Relaxed structures: amorphous Hf73Si15Al12 oxynitride with 43% N

A learned potential made each cell by melting and quenching, and DFT then relaxed it at 0 K.

A cell of the glass, with its volume free (Al5Hf28N27O35Si6), relaxed in r2SCAN+rVV10:
101
Lattice="10.7065 0 0 0 10.7065 0 0 0 10.7065" pbc="T T T"
Hf 8.207 1.818 0.056
O 0.787 7.784 0.193
O 6.129 5.313 0.271
Al 4.641 9.741 0.267
N 9.151 10.597 0.337
N 3.466 6.168 0.501
N 8.575 7.656 0.521
Hf 5.012 2.154 0.689
O 9.018 4.914 0.696
O 5.101 8.207 0.953
N 1.037 3.163 1.09
Al 1.634 8.964 1.207
Hf 0.358 1.078 1.368
Hf 2.681 4.348 1.486
Hf 7.495 6.049 1.545
N 6.824 2.306 1.569
N 4.519 0.279 1.683
O 0.693 5.689 1.712
N 9.372 2.143 1.755
O 7.031 9.839 1.819
Hf 8.899 9.285 1.969
O 0.326 9.754 2.164
Hf 10.068 3.981 2.252
O 4.043 3.141 2.451
Hf 4.248 7.426 2.462
O 2.632 8.745 2.647
Si 5.736 10.24 2.689
O 5.986 6.324 2.91
O 1.69 1.018 3.025
O 8.507 5.045 3.225
Si 1.268 5.994 3.236
Hf 7.731 1.88 3.316
N 2.945 5.792 3.257
O 8.532 7.725 3.429
Hf 3.701 1.412 3.478
O 8.711 10.675 3.604
O 0.674 7.401 3.701
N 5.312 8.88 3.682
N 5.962 0.789 3.862
O 0.679 4.591 3.94
O 9.592 2.863 4.137
Hf 1.54 9.884 4.153
Hf 6.642 7.449 4.513
Al 9.923 7.619 4.597
O 6.907 3.228 4.692
N 3.453 10.669 4.921
N 2.822 2.792 5.006
Hf 3.566 4.707 4.969
Hf 0.685 2.695 5.11
Si 8.692 10.176 5.203
Hf 8.694 4.525 5.308
N 10.188 9.323 5.335
Hf 5.443 10.208 5.425
O 1.089 0.771 5.678
N 4.793 6.991 5.725
N 7.468 9.05 5.694
O 1.921 8.775 5.778
N 7.373 6.016 5.894
N 9.936 6.321 5.888
O 8.572 0.91 5.954
Si 6.173 2.943 6.168
N 4.972 4.135 6.419
Hf 3.04 1.286 6.605
N 5.36 1.482 6.593
N 10.361 3.622 6.646
N 2.458 5.42 6.584
Hf 3.033 7.466 6.666
O 7.567 3.307 7.03
Hf 5.83 5.977 7.167
Hf 8.511 7.442 7.165
Hf 0.486 9.655 7.215
Hf 0.393 5.477 7.359
O 5.05 9.783 7.377
Hf 9.18 1.969 7.614
Al 3.519 4.15 7.718
O 10.579 0.668 7.9
N 2.441 2.732 8.008
O 1.312 7.607 7.994
O 2.361 10.443 7.972
O 9.481 8.946 8.205
N 6.869 7.407 8.321
Hf 5.881 0.754 8.535
O 3.965 7.656 8.472
Al 5.503 8.554 8.549
O 9.53 6.197 8.569
O 7.925 0.669 8.73
O 4.564 5.185 8.757
O 9.739 2.724 9.52
O 1.117 5.296 9.465
Si 2.569 0.039 9.592
O 4.085 0.758 9.713
Hf 1.139 2.899 9.672
Hf 8.164 9.363 9.74
O 6.278 2.278 9.773
Hf 2.416 7.226 9.772
N 6.103 9.754 9.782
N 1.377 0.952 10.305
Si 4.608 5.125 10.415
Hf 10.105 6.332 10.491
N 2.823 9.282 10.48
N 3.77 3.642 10.618

A cell of the glass, with its volume free (Al4Hf28N26O35Si6), relaxed in r2SCAN+rVV10:
99
Lattice="10.8028 0 0 0 10.8028 0 0 0 10.8028" pbc="T T T"
O 2.514 10.706 0.048
N 10.01 3.122 0.122
N 6.547 5.784 0.181
N 7.329 2.619 0.367
O 1.498 8.001 0.55
O 8.183 10.506 0.807
Hf 9.719 1.267 0.893
Hf 8.386 4.269 0.968
Hf 10.429 7.149 1.054
O 3.706 6.609 1.265
N 0.907 1.507 1.365
Hf 5.608 2.06 1.398
Hf 0.823 3.603 1.616
Si 2.67 7.736 1.734
O 0.735 5.698 1.753
Hf 5.388 5.74 1.919
O 4.652 3.819 2.04
O 3.22 9.187 2.108
Hf 2.303 0.185 2.195
O 10.143 8.855 2.183
O 7.126 4.908 2.566
Al 7.844 10.571 2.599
N 6.402 0.818 2.773
N 3.839 1.336 2.765
N 9.689 3.799 2.762
O 9.179 0.927 2.914
O 9.43 6.649 3.047
O 2.046 7.22 3.197
O 5.271 7.212 3.445
Si 9.362 8.295 3.497
N 1.726 3.958 3.563
N 7.84 9.009 3.647
Si 5.09 0.68 3.823
Hf 3.604 3.241 3.819
O 1.294 0.237 3.884
Al 9.424 2.343 3.94
Hf 0.706 5.696 3.905
Hf 8.39 4.969 4.035
O 5.047 9.969 4.475
O 4.549 4.942 4.551
O 7.947 3.071 4.723
Hf 3.484 6.829 4.677
Hf 6.235 8.395 4.755
O 10.217 8.24 4.872
N 5.098 1.982 4.971
Si 1.005 1.088 5.223
N 10.483 2.166 5.424
O 10.095 5.192 5.422
N 2.374 2.062 5.649
N 1.919 5.881 5.617
N 7.387 5.941 5.554
Al 6.76 2.222 5.664
O 2.655 8.356 5.781
O 7.487 0.699 6.034
Hf 5.662 5.182 6.436
N 4.736 7.043 6.389
N 0.612 10.679 6.405
Hf 1.39 3.944 6.454
Al 8.936 5.835 6.63
Hf 10.333 8.897 6.725
O 6.566 9.056 6.744
Hf 4.02 2.225 6.816
Hf 2.575 9.946 6.872
O 6.128 3.044 7.146
N 3.479 4.187 7.06
Si 7.35 10.424 7.221
O 4.224 0.253 7.252
Hf 9.956 1.367 7.333
O 9.163 7.369 7.466
Hf 2.625 6.817 7.556
N 8.966 10.143 7.672
O 1.106 8.405 7.96
O 9.127 4.96 8.149
N 0.506 2.676 8.17
Hf 5.461 7.866 8.189
N 1.404 5.338 8.291
N 6.56 5.935 8.253
O 8.437 2.084 8.431
O 1.955 0.054 8.613
O 6.596 0.154 8.609
N 3.675 8.856 8.587
O 3.352 2.081 8.941
N 4.118 6.175 9.129
Hf 6.666 2.218 9.248
Hf 3.145 4.268 9.158
Hf 3.986 0.025 9.33
Hf 8.282 6.623 9.27
Hf 10.69 4.354 9.351
O 7.198 8.389 9.406
O 5.257 3.816 9.607
Si 5.621 5.439 9.603
Hf 1.103 9.405 9.824
Hf 8.631 9.833 9.784
Hf 1.371 1.707 9.915
N 10.494 0.181 10.005
O 9.941 8.329 10.083
O 5.247 1.063 10.529
N 1.768 3.703 10.566
N 9.434 5.76 10.72

A cell of the glass, with its volume free (Al5Hf27N25O34Si5), relaxed in r2SCAN+rVV10:
96
Lattice="10.6477 0 0 0 10.6477 0 0 0 10.6477" pbc="T T T"
Hf 2.981 1.703 0.182
O 10.453 6.678 0.22
O 10.162 9.212 0.175
Hf 5.245 9.535 0.408
Hf 1.481 8.07 0.54
Hf 0.823 4.957 0.594
O 9.671 3.86 0.703
Hf 5.897 3.515 0.776
Hf 7.788 0.855 0.874
O 5.776 7.631 0.942
O 7.556 5.264 1.24
O 1.828 3.347 1.338
N 5.049 5.231 1.322
O 3.307 8.89 1.259
N 2.428 6.06 1.37
O 2.014 0.838 1.689
Si 9.811 9.059 1.804
N 4.446 2.539 1.877
N 6.255 10.463 1.949
N 7.234 2.514 2.175
N 8.633 7.857 2.25
N 9.033 10.51 2.285
Hf 3.435 4.483 2.356
N 0.726 8.78 2.411
Hf 8.743 3.882 2.589
Hf 6.213 6.43 2.584
Al 1.309 2.288 2.717
O 10.474 5.336 2.861
Hf 2.422 9.883 3.01
Hf 5.608 1.435 3.202
N 10.155 2.544 3.181
Hf 7.464 9.427 3.343
Al 9.375 6.656 3.426
O 4.591 5.651 3.732
N 7.8 5.643 3.837
O 5.962 8.162 3.828
Hf 10.103 0.68 3.931
N 4.063 0.228 4.002
N 2.263 3.545 3.956
N 1.419 0.773 4.083
Hf 1.023 5.052 4.664
O 2.86 8.74 4.733
N 6.694 0.087 4.804
O 5.014 2.61 4.851
Hf 2.986 1.819 4.978
O 10.279 6.822 4.968
O 9.075 9.369 5.021
Hf 4.998 9.541 5.29
Al 4.412 5.878 5.442
Si 7.467 5.392 5.505
O 9.502 1.373 5.711
N 8.127 3.889 5.848
N 2.471 6.116 5.785
Si 2.943 7.757 6.001
O 0.414 4.036 6.225
Hf 8.109 0.052 6.349
Al 9.587 3.036 6.297
Hf 6.226 3.073 6.345
N 5.886 5.167 6.252
N 4.638 7.591 6.255
O 7.801 6.796 6.391
Hf 9.494 7.832 6.559
O 2.199 1.706 6.716
O 4.263 10.297 7.191
O 7.242 1.546 7.342
O 2.28 8.271 7.39
O 6.72 9.448 7.401
O 10.539 6.783 7.772
Hf 5.987 6.945 7.803
N 5.031 2.696 7.934
O 2.896 4.321 7.855
O 9.946 2.533 7.963
Hf 1.359 2.867 8.036
Hf 1.691 6.094 7.992
N 9.261 9.688 7.972
Hf 5.56 0.728 8.432
Al 3.304 9.387 8.57
Si 4.319 4.027 8.658
Si 7.737 9.246 8.788
N 5.046 5.542 8.986
O 8.349 4.933 9.143
N 7.582 7.61 9.111
O 4.626 8.267 9.246
O 0.813 4.566 9.256
Hf 0.064 10.592 9.409
N 1.429 1.543 9.497
Hf 8.959 3.124 9.609
O 2.384 6.841 9.641
O 1.768 9.422 9.597
N 4.17 0.279 9.893
N 6.944 10.296 9.889
O 7.114 2.453 10.1
O 3.954 3.455 10.164
O 9.431 1.174 10.351
Hf 8.494 6.375 10.442
Hf 4.222 6.564 10.64

A cell of the glass, with its volume free (Al4Hf28N26O35Si6), relaxed in r2SCAN+rVV10:
99
Lattice="10.6831 0 0 0 10.6831 0 0 0 10.6831" pbc="T T T"
N 1.274 3.117 0.001
O 8.987 4.16 0.031
O 0.681 9.818 0.065
Hf 4.847 0.83 0.233
Hf 7.621 2.566 0.203
O 2.674 0.861 0.335
O 3.367 5.064 0.552
O 2.869 7.673 0.609
N 7.7 9.437 0.699
Hf 9.416 10.544 0.652
O 0.91 5.706 0.84
Hf 9.549 5.793 1.081
Al 6.004 8.626 1.054
Hf 2.485 9.678 1.204
Hf 5.088 4.049 1.283
N 6.078 2.038 1.398
O 8.836 1.547 1.631
N 4.616 9.922 1.634
Hf 2.008 2.18 2.014
O 8.663 7.187 2.035
N 6.761 4.744 2.264
Hf 2.372 6.441 2.311
N 3.857 2.79 2.412
N 9.991 10.012 2.693
N 2.173 0.271 2.788
N 9.549 4.552 2.767
N 6.153 8.148 2.914
O 1.967 4.402 2.956
N 4.163 5.914 3.036
O 2.35 8.42 2.975
Hf 8.283 8.788 3.148
Hf 5.985 1.363 3.326
O 0.35 2.33 3.291
Si 8.011 4.188 3.28
Hf 9.193 1.21 3.604
Hf 6.077 6.209 3.596
Hf 4.372 9.058 3.579
O 7.509 0 3.683
N 7.721 2.671 4.016
O 0.757 6.377 4.05
Hf 0.945 10.056 4.05
Hf 0.33 4.233 4.055
Hf 3.684 4.047 4.243
O 4.817 0.054 4.477
O 7.738 5.167 4.634
N 5.102 2.585 4.67
N 9.134 7.852 4.819
O 10.39 0.622 5.189
Si 0.023 7.329 5.186
O 5.262 5.026 5.296
O 3.656 8.394 5.405
N 2.51 2.909 5.602
O 6.347 7.264 5.562
O 1.027 8.564 5.558
O 2.203 0.245 5.702
Hf 6.663 3.367 5.78
Hf 4.024 1.385 5.875
O 10.4 3.718 5.917
O 2.865 5.62 6.017
Hf 8.124 6.555 6.137
Hf 4.51 6.805 6.35
O 7.052 1.601 6.618
Hf 0.892 1.699 6.574
O 10.364 6.448 6.577
Hf 2.463 9.305 7.026
Si 9.402 3.709 7.248
N 7.884 4.465 7.215
O 4.818 2.965 7.258
Hf 3.092 4.259 7.442
O 4.252 10.667 7.355
O 9.597 2.071 7.469
N 4.102 8.207 7.942
O 1.811 2.829 8.077
N 4.736 5.593 8.148
O 7.85 6.976 8.065
N 6.818 9.604 8.109
Hf 7.954 0.702 8.152
Si 5.145 9.585 8.245
N 1.392 0.344 8.323
N 1.168 8.342 8.402
O 10.273 4.351 8.502
Hf 0.274 6.521 8.554
Al 5.466 2.757 8.888
N 2.079 5.526 9.033
Hf 6.555 5.635 9.01
Si 0.459 9.768 9.062
N 9.422 9.86 9.057
N 6.571 1.41 9.48
Al 2.198 1.765 9.476
Hf 7.947 8.495 9.45
Hf 3.854 7.004 9.608
O 3.942 2.339 9.667
O 4.689 9.849 9.791
O 9.312 1.667 9.924
Al 10.263 3.186 9.894
O 9.604 6.944 9.975
N 6.167 3.995 10.11
N 5.918 7.224 10.301
Si 1.907 4.727 10.545

A cell of the glass, with its volume free (Al5Hf28N27O35Si6), relaxed in r2SCAN+rVV10:
101
Lattice="10.769 0 0 0 10.769 0 0 0 10.769" pbc="T T T"
N 5.555 1.576 0.026
Si 3.975 0.935 0.266
N 3.577 10.035 0.287
O 1.055 0.394 0.416
Hf 0.131 5.851 0.519
O 10.094 2.565 0.555
O 6.927 4.051 0.611
Hf 3.168 5.922 0.585
O 7.289 6.893 1.011
Hf 1.244 2.603 1.107
Hf 8.729 8.416 1.107
N 4.53 7.439 1.191
O 1.536 7.104 1.314
Hf 6.479 0.226 1.496
N 8.375 0.957 1.482
Hf 5.197 3.49 1.502
O 1.539 4.498 1.502
O 9.385 4.8 1.475
O 3.355 1.869 1.551
Hf 8.377 3.015 1.669
N 10.327 9.559 1.906
Si 0.924 10.573 1.988
O 9.859 7.008 2.239
Al 6.032 6.67 2.274
Hf 3.752 8.845 2.531
N 4.761 5.195 2.59
N 7.622 9.455 2.592
N 0.456 1.293 2.764
N 5.973 2.146 2.819
N 1.957 9.681 2.914
N 4.961 10.472 3.001
Hf 0.719 7.937 3.125
Hf 9.2 10.759 3.236
Hf 9.254 5.31 3.524
O 7.416 6.129 3.538
Al 4.303 1.332 3.633
N 8.477 3.332 3.664
O 2.691 7.323 3.679
N 5.376 7.788 3.712
Hf 6.344 9.467 4.231
Si 0.971 1.878 4.293
Hf 4.184 6.231 4.346
O 2.639 1.877 4.402
O 0.576 3.456 4.419
N 0.18 6.274 4.505
O 9.852 9.231 4.606
O 7.741 0.44 4.7
Hf 7.012 2.28 4.708
O 2.984 4.705 5.015
Al 1.244 4.881 5.145
N 4.972 1.753 5.349
Al 7.251 6.526 5.257
O 0.185 0.952 5.393
O 7.607 8.238 5.541
N 8.746 5.581 5.854
O 5.051 9.823 5.91
O 5.717 5.996 5.956
Si 9.094 8.864 6.019
Hf 3.581 3.136 6.126
Si 10.315 6.326 6.144
O 3.412 7.619 6.598
O 7.129 2.707 6.75
Al 4.909 0.686 6.889
N 0.838 5.453 6.915
N 10.083 7.797 6.896
Si 4.131 9.01 6.983
Hf 9.919 0.959 7.111
N 9.889 2.952 7.204
O 2.047 2.841 7.327
N 8.722 9.96 7.269
Hf 8.347 4.192 7.366
O 3.838 4.745 7.617
O 3.371 10.374 7.569
O 4.622 2.319 7.86
Hf 5.418 6.18 8.045
O 6.17 0.324 8.103
O 5.207 8.577 8.14
Hf 2.223 6.663 8.237
Hf 0.327 4.022 8.444
N 0.154 0.148 8.695
O 6.564 4.492 8.731
Hf 7.241 9.352 8.715
Hf 10.268 8.701 8.764
N 7.113 7.171 8.857
Hf 6.455 2.147 8.953
Hf 3.17 3.335 9.048
N 1.542 8.466 8.995
N 9.348 4.815 9.138
O 8.349 1.606 9.213
Hf 2.036 10.423 9.295
N 3.953 6.671 9.457
O 3.182 1.37 9.682
N 1.541 5.468 9.735
O 1.332 2.905 9.873
Hf 7.81 5.709 10.129
N 8.844 9.585 10.086
O 9.711 7.197 10.309
Hf 4.687 8.495 10.293
Hf 9.655 0.694 10.453
O 6.353 9.592 10.642
O 3.955 4.108 10.728

A cell of the glass, with its volume free (Al5Hf29N27O35Si5), relaxed in r2SCAN+rVV10:
101
Lattice="10.7965 0 0 0 10.7965 0 0 0 10.7965" pbc="T T T"
O 7.049 0.336 0.044
N 10.459 7.937 0.3
O 4.951 2.648 0.575
O 2.33 4.797 0.634
Hf 8.5 4.072 0.711
N 5.778 8.795 0.703
O 3.684 10.697 0.721
Hf 10.122 0.943 0.751
N 7.967 6.078 0.836
N 1.062 10.46 0.953
O 0.824 2.383 1.167
O 10.319 5.009 1.177
Hf 3.061 6.669 1.328
Al 9.629 6.651 1.332
N 9.013 9.859 1.27
Hf 6.231 6.817 1.419
Hf 2.335 1.148 1.7
Al 4.339 9.398 1.765
Hf 7.097 9.947 1.904
O 9.119 2.484 1.955
O 6.907 3.833 2.238
Hf 4.878 3.642 2.288
Hf 1.027 4.258 2.252
Hf 0.03 9.249 2.305
N 4.714 5.743 2.42
N 3.144 8.327 2.644
O 2.719 3.103 2.741
O 7.296 8.113 2.874
N 7.292 0.863 3.029
N 1.938 5.956 3.033
N 10.149 0.432 3.108
N 9.883 7.38 3.08
Si 8.821 1.545 3.287
N 5.095 10.066 3.339
O 4.678 1.818 3.382
O 2.367 0.479 3.655
Si 5.812 0.717 3.821
O 10.731 4.589 3.943
Si 8.398 7.491 3.967
Hf 7.212 4.038 4.249
O 0.869 9.025 4.182
N 7.798 5.919 4.302
Hf 3.893 5.929 4.365
Hf 0.638 6.654 4.427
Hf 3.083 9.449 4.405
N 5.054 3.978 4.54
N 8.746 2.531 4.711
Hf 3.081 2.599 4.745
Hf 0.305 0.207 4.951
O 6.262 1.054 5.389
N 1.055 2.152 5.549
O 2.402 7.218 5.47
N 5.139 6.965 5.611
N 8.374 8.17 5.582
Hf 10.428 3.61 5.669
N 2.939 4.473 5.701
O 1.862 10.378 6.09
Hf 7.05 6.537 6.152
O 4.332 9.652 6.221
O 6.967 4.378 6.252
N 9.679 0.128 6.425
N 0.179 5.671 6.417
Hf 8.071 1.466 6.578
N 3.729 1.868 6.641
Hf 4.933 3.818 6.798
Al 4.466 8.048 6.901
Hf 5.25 0.473 7.118
Hf 2.214 5.723 7.092
Hf 1.935 1.12 7.345
N 9.153 3.074 7.34
Hf 8.892 9.29 7.273
N 7.215 10.49 7.676
O 8.29 6.229 7.787
N 6.297 2.442 7.873
O 3.433 7.082 7.999
O 5.789 5.39 8.055
O 10.681 8.217 8.223
O 3.512 4.31 8.34
Hf 7.6 4.297 8.287
Hf 10.247 6.258 8.289
O 5.628 8.071 8.336
O 0.954 2.617 8.587
Al 10.075 3.009 8.894
O 1.187 5.359 8.909
N 2.273 10.521 8.884
Al 4.835 6.548 9.003
N 4.926 0.31 9.195
O 9.437 4.628 9.44
O 8.209 8.638 9.476
Hf 6.375 9.556 9.545
Hf 2.268 3.772 9.735
O 10.103 10.346 9.785
Si 3.411 0.377 9.922
Hf 1.173 9.093 9.881
Hf 6.149 1.907 10.011
O 7.057 3.729 10.146
O 9.321 2.24 10.238
O 2.84 1.878 10.333
O 2.526 7.931 10.645
Si 9.325 9.103 10.566
O 4.825 6.332 10.709
